Relaxed structures from a DFT study of the Ir vacancy at the 1/2⟨110⟩ edge dislocation in Ir (Fm-3m)

They can include metastable forms and reference structures, such as a clean host or a free molecule. Learned potentials proposed many of the starting structures, and made any amorphous part.

The defect in the dipole's cell (Ir743), relaxed in PBEsol with the first 504 atoms held:
743
Lattice="42.242 0 0 0.0701 26.5451 2.3458 0 0 9.383" pbc="T T T"
Ir 19.674 1.133 0.743
Ir 2.668 1.22 0.73
Ir 16.853 1.278 0.72
Ir 5.489 1.352 0.706
Ir 8.315 1.439 0.677
Ir 11.181 1.449 0.669
Ir 14.026 1.4 0.69
Ir 28.224 7.383 0.734
Ir 30.926 7.353 0.733
Ir 33.63 7.372 0.733
Ir 36.332 7.435 0.734
Ir 25.526 7.457 0.736
Ir 39.026 7.532 0.736
Ir 22.84 7.565 0.741
Ir 41.702 7.654 0.747
Ir 33.708 0.748 0.805
Ir 36.507 0.834 0.788
Ir 39.303 0.955 0.769
Ir 42.103 1.085 0.75
Ir 20.177 7.7 0.76
Ir 2.107 7.796 0.775
Ir 17.555 7.863 0.803
Ir 4.707 7.96 0.83
Ir 7.276 8.044 0.896
Ir 9.841 8.022 0.949
Ir 12.414 8.031 0.931
Ir 14.977 8.009 0.867
Ir 6.8 3.602 1.431
Ir 9.733 3.622 1.377
Ir 12.665 3.618 1.392
Ir 26.747 3.003 1.547
Ir 23.969 3.109 1.533
Ir 37.836 3.08 1.538
Ir 21.181 3.238 1.515
Ir 40.616 3.198 1.523
Ir 1.162 3.329 1.503
Ir 18.383 3.382 1.49
Ir 3.962 3.468 1.474
Ir 15.565 3.534 1.456
Ir 34.949 9.616 1.505
Ir 37.622 9.698 1.511
Ir 40.283 9.813 1.522
Ir 0.686 9.95 1.541
Ir 40.096 16.521 1.542
Ir 29.52 2.937 1.554
Ir 32.292 2.931 1.555
Ir 35.063 2.984 1.55
Ir 18.97 10.005 1.554
Ir 3.313 10.1 1.57
Ir 5.931 10.223 1.606
Ir 13.737 10.248 1.623
Ir 16.351 10.158 1.589
Ir 8.541 10.271 1.633
Ir 11.137 10.272 1.638
Ir 0.492 16.664 1.564
Ir 3.149 16.787 1.577
Ir 5.818 16.881 1.584
Ir 8.494 16.936 1.588
Ir 11.169 16.945 1.59
Ir 13.844 16.908 1.586
Ir 8.284 5.759 2.011
Ir 11.192 5.761 1.983
Ir 14.15 5.728 2.069
Ir 17.116 5.632 2.23
Ir 5.264 5.703 2.182
Ir 30.916 5.138 2.314
Ir 25.435 5.249 2.306
Ir 28.178 5.171 2.312
Ir 33.652 5.159 2.313
Ir 36.393 5.227 2.308
Ir 39.138 5.327 2.3
Ir 22.684 5.359 2.296
Ir 41.892 5.447 2.288
Ir 19.923 5.49 2.277
Ir 2.424 5.579 2.26
Ir 36.253 11.873 2.282
Ir 38.904 11.98 2.296
Ir 41.544 12.115 2.315
Ir 1.937 12.261 2.339
Ir 38.68 18.671 2.3
Ir 41.312 18.822 2.337
Ir 40.864 25.39 2.347
Ir 1.424 25.523 2.329
Ir 4.221 25.648 2.309
Ir 18.241 25.573 2.321
Ir 7.017 25.749 2.291
Ir 15.44 25.696 2.301
Ir 9.823 25.798 2.282
Ir 12.638 25.779 2.285
Ir 17.726 12.317 2.352
Ir 4.569 12.395 2.368
Ir 15.094 12.433 2.383
Ir 7.204 12.476 2.398
Ir 9.835 12.503 2.415
Ir 12.462 12.49 2.409
Ir 1.739 18.95 2.353
Ir 4.428 19.056 2.357
Ir 7.128 19.131 2.358
Ir 15.235 19.091 2.356
Ir 9.832 19.166 2.358
Ir 12.534 19.152 2.358
Ir 38.052 25.254 2.368
Ir 6.901 1.404 3.036
Ir 12.611 1.437 3.022
Ir 9.741 1.451 3.015
Ir 35.109 0.785 3.143
Ir 37.904 0.892 3.124
Ir 40.702 1.019 3.105
Ir 21.08 1.062 3.099
Ir 1.263 1.153 3.086
Ir 18.266 1.205 3.077
Ir 4.078 1.289 3.065
Ir 15.44 1.345 3.052
Ir 26.874 7.415 3.08
Ir 29.575 7.362 3.079
Ir 32.278 7.357 3.079
Ir 34.981 7.399 3.079
Ir 24.181 7.507 3.083
Ir 37.68 7.48 3.08
Ir 21.505 7.63 3.094
Ir 40.367 7.59 3.086
Ir 0.788 7.722 3.104
Ir 18.86 7.777 3.123
Ir 3.413 7.877 3.145
Ir 37.529 14.145 3.074
Ir 40.161 14.284 3.102
Ir 0.554 14.429 3.126
Ir 3.196 14.561 3.144
Ir 16.465 14.604 3.149
Ir 0.226 21.094 3.146
Ir 2.979 21.211 3.135
Ir 5.723 21.307 3.128
Ir 13.938 21.339 3.125
Ir 8.463 21.368 3.123
Ir 11.2 21.38 3.123
Ir 16.264 7.949 3.179
Ir 5.994 8.019 3.209
Ir 13.695 8.034 3.247
Ir 5.849 14.661 3.157
Ir 8.505 14.715 3.168
Ir 11.159 14.723 3.171
Ir 13.813 14.687 3.163
Ir 39.701 20.963 3.17
Ir 8.557 8.041 3.273
Ir 11.129 8.018 3.297
Ir 8.262 3.624 3.741
Ir 11.193 3.619 3.722
Ir 19.783 3.308 3.849
Ir 2.56 3.398 3.836
Ir 5.374 3.54 3.803
Ir 16.979 3.456 3.82
Ir 14.134 3.597 3.773
Ir 33.611 9.59 3.849
Ir 30.906 2.926 3.9
Ir 28.134 2.964 3.897
Ir 33.677 2.951 3.899
Ir 36.449 3.028 3.89
Ir 25.36 3.052 3.886
Ir 39.225 3.137 3.877
Ir 22.576 3.172 3.871
Ir 42.009 3.262 3.859
Ir 36.286 9.652 3.853
Ir 38.954 9.752 3.861
Ir 20.285 9.927 3.886
Ir 41.608 9.879 3.876
Ir 2.001 10.024 3.9
Ir 17.659 10.085 3.916
Ir 4.623 10.17 3.934
Ir 38.783 16.446 3.872
Ir 41.413 16.594 3.9
Ir 1.818 16.728 3.917
Ir 4.482 16.838 3.927
Ir 7.156 16.914 3.933
Ir 9.832 16.946 3.935
Ir 12.507 16.933 3.934
Ir 15.18 16.873 3.929
Ir 40.962 23.214 3.93
Ir 1.507 23.342 3.911
Ir 4.286 23.459 3.897
Ir 7.058 23.548 3.886
Ir 15.374 23.501 3.892
Ir 9.83 23.593 3.882
Ir 12.601 23.575 3.884
Ir 15.043 10.213 3.953
Ir 7.238 10.257 3.968
Ir 9.84 10.274 3.984
Ir 12.435 10.265 3.979
Ir 38.165 23.075 3.957
Ir 9.744 5.763 4.33
Ir 6.777 5.737 4.43
Ir 12.648 5.752 4.35
Ir 15.676 5.691 4.517
Ir 24.061 5.301 4.647
Ir 37.765 5.274 4.65
Ir 21.305 5.423 4.634
Ir 40.514 5.385 4.641
Ir 1.031 5.513 4.623
Ir 3.833 5.646 4.58
Ir 18.526 5.561 4.604
Ir 37.58 11.921 4.634
Ir 5.619 25.703 4.646
Ir 14.04 25.745 4.637
Ir 8.418 25.781 4.63
Ir 11.232 25.798 4.628
Ir 29.547 5.148 4.66
Ir 32.284 5.142 4.66
Ir 26.807 5.205 4.655
Ir 35.022 5.188 4.657
Ir 40.225 12.045 4.651
Ir 0.62 12.187 4.672
Ir 3.253 12.332 4.699
Ir 5.886 12.443 4.729
Ir 16.41 12.382 4.713
Ir 13.778 12.468 4.744
Ir 39.99 18.75 4.668
Ir 0.401 18.888 4.692
Ir 3.081 19.006 4.701
Ir 5.777 19.098 4.703
Ir 13.885 19.127 4.703
Ir 8.48 19.154 4.704
Ir 11.183 19.165 4.704
Ir 36.641 25.188 4.726
Ir 39.46 25.323 4.703
Ir 42.266 25.457 4.684
Ir 2.823 25.587 4.665
Ir 16.84 25.638 4.656
Ir 8.52 12.495 4.755
Ir 11.148 12.501 4.761
Ir 19.675 1.132 5.434
Ir 42.103 1.085 5.442
Ir 2.668 1.22 5.422
Ir 16.853 1.279 5.411
Ir 5.489 1.353 5.398
Ir 8.315 1.439 5.369
Ir 11.181 1.449 5.36
Ir 14.027 1.4 5.381
Ir 28.224 7.383 5.425
Ir 30.926 7.353 5.424
Ir 33.63 7.372 5.425
Ir 36.332 7.435 5.425
Ir 25.526 7.457 5.427
Ir 39.026 7.532 5.428
Ir 22.84 7.565 5.433
Ir 41.702 7.653 5.439
Ir 38.845 14.211 5.434
Ir 33.708 0.748 5.496
Ir 36.507 0.834 5.479
Ir 39.303 0.955 5.46
Ir 20.177 7.7 5.451
Ir 2.107 7.796 5.467
Ir 17.555 7.863 5.494
Ir 4.706 7.96 5.521
Ir 41.478 14.357 5.46
Ir 1.874 14.498 5.481
Ir 4.521 14.617 5.497
Ir 7.177 14.694 5.509
Ir 9.832 14.725 5.517
Ir 12.485 14.711 5.514
Ir 15.139 14.652 5.502
Ir 38.296 20.897 5.538
Ir 41.089 21.03 5.501
Ir 1.604 21.155 5.486
Ir 4.352 21.263 5.477
Ir 7.094 21.343 5.471
Ir 15.309 21.3 5.474
Ir 9.832 21.38 5.468
Ir 12.568 21.366 5.469
Ir 7.276 8.044 5.588
Ir 9.841 8.022 5.641
Ir 12.414 8.031 5.622
Ir 14.977 8.009 5.559
Ir 15.564 3.534 6.148
Ir 6.8 3.602 6.122
Ir 9.733 3.622 6.068
Ir 12.665 3.618 6.084
Ir 29.52 2.937 6.245
Ir 32.292 2.931 6.246
Ir 26.747 3.003 6.238
Ir 35.063 2.984 6.241
Ir 23.969 3.109 6.225
Ir 37.836 3.08 6.229
Ir 21.181 3.238 6.207
Ir 40.616 3.198 6.214
Ir 1.162 3.329 6.194
Ir 18.384 3.381 6.181
Ir 3.962 3.468 6.166
Ir 34.949 9.616 6.197
Ir 37.622 9.698 6.203
Ir 40.283 9.813 6.213
Ir 0.686 9.95 6.232
Ir 18.97 10.005 6.245
Ir 40.096 16.521 6.234
Ir 2.897 23.403 6.249
Ir 16.763 23.449 6.244
Ir 5.673 23.508 6.236
Ir 13.988 23.544 6.232
Ir 8.444 23.577 6.229
Ir 11.215 23.592 6.228
Ir 3.313 10.1 6.262
Ir 5.931 10.223 6.298
Ir 13.737 10.248 6.314
Ir 16.351 10.158 6.28
Ir 8.541 10.271 6.324
Ir 11.137 10.272 6.33
Ir 0.492 16.664 6.256
Ir 3.149 16.787 6.269
Ir 5.818 16.881 6.276
Ir 8.494 16.936 6.28
Ir 11.169 16.945 6.281
Ir 13.844 16.908 6.277
Ir 39.565 23.145 6.288
Ir 0.115 23.28 6.266
Ir 8.284 5.759 6.702
Ir 11.192 5.761 6.675
Ir 14.15 5.728 6.76
Ir 17.116 5.632 6.922
Ir 5.264 5.703 6.873
Ir 30.916 5.138 7.006
Ir 25.435 5.249 6.998
Ir 28.178 5.17 7.004
Ir 33.652 5.159 7.005
Ir 36.393 5.227 7
Ir 39.138 5.327 6.992
Ir 22.684 5.359 6.987
Ir 41.892 5.447 6.98
Ir 19.923 5.49 6.968
Ir 2.424 5.579 6.952
Ir 36.253 11.873 6.973
Ir 38.904 11.98 6.988
Ir 41.544 12.115 7.006
Ir 1.936 12.261 7.031
Ir 17.726 12.317 7.043
Ir 38.68 18.671 6.992
Ir 41.312 18.822 7.029
Ir 1.739 18.95 7.044
Ir 4.428 19.056 7.048
Ir 7.128 19.131 7.049
Ir 15.235 19.091 7.048
Ir 9.832 19.166 7.05
Ir 12.534 19.152 7.049
Ir 40.864 25.39 7.039
Ir 1.424 25.523 7.02
Ir 4.221 25.648 7.001
Ir 18.241 25.573 7.013
Ir 7.017 25.749 6.983
Ir 15.441 25.696 6.992
Ir 9.823 25.798 6.973
Ir 12.638 25.779 6.977
Ir 4.569 12.395 7.059
Ir 15.094 12.433 7.075
Ir 7.204 12.476 7.089
Ir 9.835 12.503 7.106
Ir 12.462 12.49 7.101
Ir 38.052 25.254 7.06
Ir 15.44 1.345 7.743
Ir 6.901 1.405 7.728
Ir 12.611 1.437 7.714
Ir 9.741 1.451 7.706
Ir 35.109 0.785 7.834
Ir 37.904 0.892 7.816
Ir 40.702 1.019 7.797
Ir 21.08 1.062 7.791
Ir 1.264 1.153 7.778
Ir 18.266 1.205 7.769
Ir 4.078 1.289 7.756
Ir 26.874 7.415 7.772
Ir 29.575 7.362 7.77
Ir 32.278 7.357 7.77
Ir 34.981 7.399 7.771
Ir 24.181 7.507 7.775
Ir 37.68 7.48 7.772
Ir 21.505 7.63 7.786
Ir 40.367 7.59 7.777
Ir 0.788 7.722 7.796
Ir 18.86 7.777 7.815
Ir 3.413 7.877 7.837
Ir 37.529 14.145 7.766
Ir 40.161 14.284 7.794
Ir 0.554 14.429 7.817
Ir 3.196 14.561 7.835
Ir 16.465 14.604 7.841
Ir 5.849 14.661 7.849
Ir 0.226 21.094 7.838
Ir 2.979 21.211 7.827
Ir 5.723 21.307 7.819
Ir 13.938 21.339 7.817
Ir 8.463 21.368 7.815
Ir 11.2 21.38 7.814
Ir 16.264 7.949 7.87
Ir 5.994 8.019 7.9
Ir 13.695 8.034 7.938
Ir 8.505 14.715 7.86
Ir 11.159 14.723 7.863
Ir 13.813 14.687 7.855
Ir 39.701 20.963 7.862
Ir 8.558 8.041 7.964
Ir 11.129 8.018 7.988
Ir 8.262 3.625 8.433
Ir 11.194 3.619 8.413
Ir 19.783 3.308 8.541
Ir 2.56 3.398 8.527
Ir 5.374 3.54 8.494
Ir 16.979 3.456 8.511
Ir 14.134 3.597 8.465
Ir 33.611 9.59 8.54
Ir 36.286 9.652 8.545
Ir 30.906 2.926 8.592
Ir 28.134 2.964 8.589
Ir 33.677 2.951 8.591
Ir 36.449 3.028 8.582
Ir 25.359 3.052 8.578
Ir 39.225 3.137 8.568
Ir 22.576 3.172 8.562
Ir 42.009 3.262 8.551
Ir 38.954 9.752 8.553
Ir 20.285 9.927 8.577
Ir 41.608 9.879 8.567
Ir 2.001 10.024 8.591
Ir 17.659 10.085 8.608
Ir 4.623 10.17 8.625
Ir 15.043 10.213 8.644
Ir 38.783 16.446 8.564
Ir 41.413 16.594 8.592
Ir 1.818 16.728 8.609
Ir 4.482 16.838 8.619
Ir 7.156 16.914 8.624
Ir 9.832 16.946 8.627
Ir 12.507 16.933 8.625
Ir 15.18 16.873 8.62
Ir 38.165 23.075 8.649
Ir 40.962 23.214 8.622
Ir 1.507 23.342 8.603
Ir 4.286 23.459 8.588
Ir 7.058 23.548 8.577
Ir 15.374 23.501 8.583
Ir 9.83 23.593 8.574
Ir 12.601 23.575 8.575
Ir 7.238 10.257 8.659
Ir 9.84 10.274 8.675
Ir 12.435 10.265 8.671
Ir 9.744 5.764 9.022
Ir 12.648 5.752 9.041
Ir 6.776 5.737 9.122
Ir 15.676 5.691 9.209
Ir 26.807 5.205 9.347
Ir 35.022 5.188 9.348
Ir 24.061 5.301 9.339
Ir 37.765 5.274 9.342
Ir 21.305 5.423 9.326
Ir 40.515 5.385 9.332
Ir 1.031 5.513 9.315
Ir 3.833 5.646 9.271
Ir 18.526 5.561 9.295
Ir 37.58 11.921 9.326
Ir 40.225 12.045 9.342
Ir 16.84 25.638 9.348
Ir 5.619 25.703 9.337
Ir 14.04 25.745 9.329
Ir 8.418 25.781 9.322
Ir 11.232 25.798 9.319
Ir 29.547 5.148 9.351
Ir 32.284 5.142 9.352
Ir 0.62 12.187 9.363
Ir 3.253 12.332 9.39
Ir 5.886 12.443 9.421
Ir 16.41 12.382 9.404
Ir 8.52 12.495 9.446
Ir 13.777 12.468 9.436
Ir 39.99 18.75 9.36
Ir 0.401 18.888 9.384
Ir 3.081 19.006 9.393
Ir 5.777 19.098 9.395
Ir 13.885 19.127 9.395
Ir 8.48 19.154 9.395
Ir 11.183 19.165 9.395
Ir 36.641 25.188 9.417
Ir 39.46 25.323 9.395
Ir 42.266 25.457 9.375
Ir 2.823 25.587 9.356
Ir 11.148 12.501 9.452
Ir 38.845 14.211 10.126
Ir 41.478 14.357 10.152
Ir 1.874 14.498 10.172
Ir 4.521 14.617 10.188
Ir 7.177 14.694 10.201
Ir 9.832 14.725 10.209
Ir 12.485 14.711 10.206
Ir 15.139 14.652 10.194
Ir 38.296 20.897 10.23
Ir 41.089 21.03 10.192
Ir 1.604 21.155 10.178
Ir 4.352 21.263 10.168
Ir 7.094 21.343 10.162
Ir 15.309 21.3 10.166
Ir 9.832 21.38 10.16
Ir 12.568 21.366 10.161
Ir 2.897 23.403 10.941
Ir 16.763 23.449 10.936
Ir 5.673 23.508 10.928
Ir 13.988 23.544 10.924
Ir 8.444 23.577 10.92
Ir 11.215 23.592 10.92
Ir 39.565 23.145 10.979
Ir 0.115 23.28 10.957
Ir 30.893 0.715 0.808
Ir 28.086 0.758 0.804
Ir 25.288 0.856 0.785
Ir 22.49 0.985 0.763
Ir 29.622 16.287 1.439
Ir 32.23 16.259 1.443
Ir 26.925 9.633 1.505
Ir 29.598 9.582 1.5
Ir 32.273 9.578 1.501
Ir 24.257 9.726 1.514
Ir 21.603 9.853 1.529
Ir 27.041 16.312 1.461
Ir 34.844 16.277 1.469
Ir 24.444 16.408 1.51
Ir 37.466 16.375 1.506
Ir 21.82 16.571 1.551
Ir 19.178 16.712 1.572
Ir 16.517 16.828 1.58
Ir 28.314 18.538 2.063
Ir 30.92 18.518 2.109
Ir 33.509 18.476 2.161
Ir 36.082 18.518 2.234
Ir 28.288 11.823 2.268
Ir 30.94 11.8 2.261
Ir 33.595 11.814 2.268
Ir 25.634 11.893 2.284
Ir 22.989 12.015 2.302
Ir 20.355 12.165 2.325
Ir 25.802 18.492 2.292
Ir 23.245 18.714 2.337
Ir 21.055 25.43 2.341
Ir 20.607 18.867 2.354
Ir 17.932 18.994 2.356
Ir 26.696 25.145 2.392
Ir 29.526 25.071 2.415
Ir 32.402 25.072 2.418
Ir 35.229 25.131 2.393
Ir 23.887 25.266 2.357
Ir 29.629 14.033 3.018
Ir 32.255 14.026 3.019
Ir 27.001 14.073 3.045
Ir 34.89 14.056 3.041
Ir 26.687 0.8 3.142
Ir 23.888 0.92 3.12
Ir 24.371 14.175 3.081
Ir 21.743 14.33 3.113
Ir 19.109 14.48 3.134
Ir 19.439 21.139 3.147
Ir 16.686 21.254 3.134
Ir 29.49 0.732 3.154
Ir 32.304 0.725 3.154
Ir 25.048 20.847 3.235
Ir 36.88 20.834 3.227
Ir 22.209 21.002 3.169
Ir 28.013 20.767 3.397
Ir 30.96 20.762 3.441
Ir 33.874 20.767 3.398
Ir 28.261 9.603 3.848
Ir 30.935 9.576 3.846
Ir 28.347 16.272 3.802
Ir 30.94 16.257 3.787
Ir 33.542 16.256 3.799
Ir 36.159 16.314 3.833
Ir 25.59 9.675 3.856
Ir 22.928 9.787 3.867
Ir 25.742 16.327 3.854
Ir 23.127 16.484 3.887
Ir 20.498 16.642 3.91
Ir 17.847 16.773 3.922
Ir 20.95 23.257 3.928
Ir 18.157 23.39 3.908
Ir 26.584 22.949 3.992
Ir 29.483 22.896 4.043
Ir 35.338 22.936 3.992
Ir 23.751 23.102 3.953
Ir 32.42 22.897 4.052
Ir 29.646 18.513 4.442
Ir 32.233 18.501 4.464
Ir 34.8 18.481 4.542
Ir 29.615 11.806 4.609
Ir 32.268 11.8 4.61
Ir 34.923 11.838 4.621
Ir 26.961 11.863 4.616
Ir 24.31 11.95 4.638
Ir 27.097 18.48 4.559
Ir 37.377 18.587 4.615
Ir 21.671 12.089 4.659
Ir 19.041 12.243 4.684
Ir 24.546 18.618 4.656
Ir 21.929 18.794 4.69
Ir 19.27 18.934 4.7
Ir 16.586 19.046 4.703
Ir 25.285 25.209 4.722
Ir 22.464 25.356 4.697
Ir 19.647 25.504 4.677
Ir 28.108 25.096 4.756
Ir 30.96 25.067 4.767
Ir 33.818 25.091 4.754
Ir 28.318 14.046 5.379
Ir 30.944 14.025 5.361
Ir 33.573 14.034 5.374
Ir 25.684 14.113 5.416
Ir 36.21 14.093 5.404
Ir 23.057 14.256 5.445
Ir 30.898 0.72 5.501
Ir 28.087 0.761 5.495
Ir 25.289 0.857 5.477
Ir 22.487 0.988 5.455
Ir 20.428 14.409 5.47
Ir 17.789 14.547 5.488
Ir 23.614 20.928 5.544
Ir 20.823 21.075 5.504
Ir 18.061 21.2 5.487
Ir 26.518 20.801 5.656
Ir 35.401 20.793 5.653
Ir 29.505 20.759 5.772
Ir 32.391 20.757 5.789
Ir 29.65 16.254 6.144
Ir 32.24 16.255 6.138
Ir 26.925 9.635 6.196
Ir 29.599 9.586 6.192
Ir 32.271 9.581 6.193
Ir 24.257 9.728 6.206
Ir 21.605 9.857 6.222
Ir 27.049 16.294 6.182
Ir 34.849 16.276 6.16
Ir 24.443 16.414 6.225
Ir 37.469 16.374 6.199
Ir 21.822 16.57 6.251
Ir 19.177 16.712 6.264
Ir 16.517 16.828 6.273
Ir 25.165 23.022 6.319
Ir 36.758 23.005 6.316
Ir 22.354 23.182 6.287
Ir 19.552 23.326 6.263
Ir 28.031 22.899 6.374
Ir 30.951 22.902 6.403
Ir 33.89 22.897 6.371
Ir 28.383 18.467 6.835
Ir 30.94 18.521 6.78
Ir 33.516 18.48 6.851
Ir 36.085 18.52 6.926
Ir 28.287 11.823 6.959
Ir 30.935 11.812 6.957
Ir 33.593 11.817 6.961
Ir 25.636 11.89 6.976
Ir 22.994 12.028 6.997
Ir 20.357 12.167 7.017
Ir 25.873 18.533 6.998
Ir 23.267 18.715 7.02
Ir 20.614 18.867 7.038
Ir 17.937 18.994 7.049
Ir 21.053 25.431 7.033
Ir 26.693 25.144 7.084
Ir 29.525 25.078 7.109
Ir 32.396 25.07 7.109
Ir 35.229 25.131 7.085
Ir 23.876 25.281 7.058
Ir 29.625 14.042 7.718
Ir 32.254 14.031 7.714
Ir 27 14.072 7.742
Ir 34.889 14.06 7.733
Ir 29.489 0.732 7.845
Ir 32.304 0.724 7.845
Ir 26.687 0.803 7.833
Ir 23.89 0.918 7.811
Ir 24.373 14.182 7.775
Ir 21.744 14.333 7.805
Ir 19.111 14.482 7.826
Ir 19.444 21.139 7.839
Ir 16.687 21.253 7.825
Ir 25.058 20.839 7.928
Ir 36.882 20.834 7.919
Ir 22.216 21.001 7.864
Ir 28.046 20.722 8.115
Ir 30.916 20.755 8.134
Ir 33.877 20.769 8.089
Ir 28.261 9.603 8.54
Ir 30.935 9.576 8.537
Ir 25.59 9.674 8.547
Ir 28.32 16.302 8.506
Ir 30.927 16.272 8.48
Ir 33.535 16.26 8.491
Ir 36.154 16.318 8.526
Ir 22.928 9.787 8.558
Ir 25.762 16.345 8.55
Ir 23.144 16.498 8.579
Ir 20.505 16.644 8.602
Ir 17.852 16.775 8.615
Ir 20.954 23.255 8.619
Ir 18.158 23.389 8.599
Ir 26.601 22.928 8.684
Ir 29.48 22.903 8.744
Ir 32.407 22.89 8.741
Ir 35.341 22.936 8.683
Ir 23.761 23.101 8.651
Ir 29.543 18.53 9.155
Ir 32.187 18.502 9.156
Ir 34.772 18.484 9.23
Ir 29.613 11.807 9.301
Ir 32.266 11.803 9.302
Ir 34.922 11.839 9.312
Ir 26.96 11.858 9.313
Ir 24.31 11.95 9.331
Ir 24.677 18.634 9.339
Ir 37.37 18.59 9.307
Ir 21.67 12.086 9.351
Ir 19.04 12.243 9.375
Ir 21.981 18.798 9.38
Ir 19.303 18.934 9.393
Ir 16.592 19.046 9.394
Ir 28.102 25.102 9.444
Ir 33.816 25.087 9.443
Ir 25.29 25.205 9.412
Ir 22.463 25.357 9.39
Ir 19.648 25.502 9.369
Ir 30.957 25.066 9.459
Ir 28.313 14.049 10.069
Ir 30.937 14.032 10.054
Ir 33.569 14.038 10.066
Ir 25.686 14.118 10.101
Ir 36.208 14.094 10.095
Ir 23.057 14.253 10.133
Ir 20.429 14.408 10.161
Ir 17.79 14.547 10.18
Ir 23.63 20.919 10.234
Ir 20.83 21.072 10.194
Ir 18.063 21.198 10.176
Ir 26.472 20.685 10.292
Ir 35.398 20.791 10.344
Ir 29.507 20.759 10.472
Ir 32.397 20.756 10.473
Ir 25.194 22.998 11.006
Ir 36.757 23.005 11.009
Ir 22.352 23.178 10.977
Ir 19.553 23.324 10.954
Ir 28.006 22.891 11.05
Ir 30.961 22.9 11.097
Ir 33.89 22.897 11.059
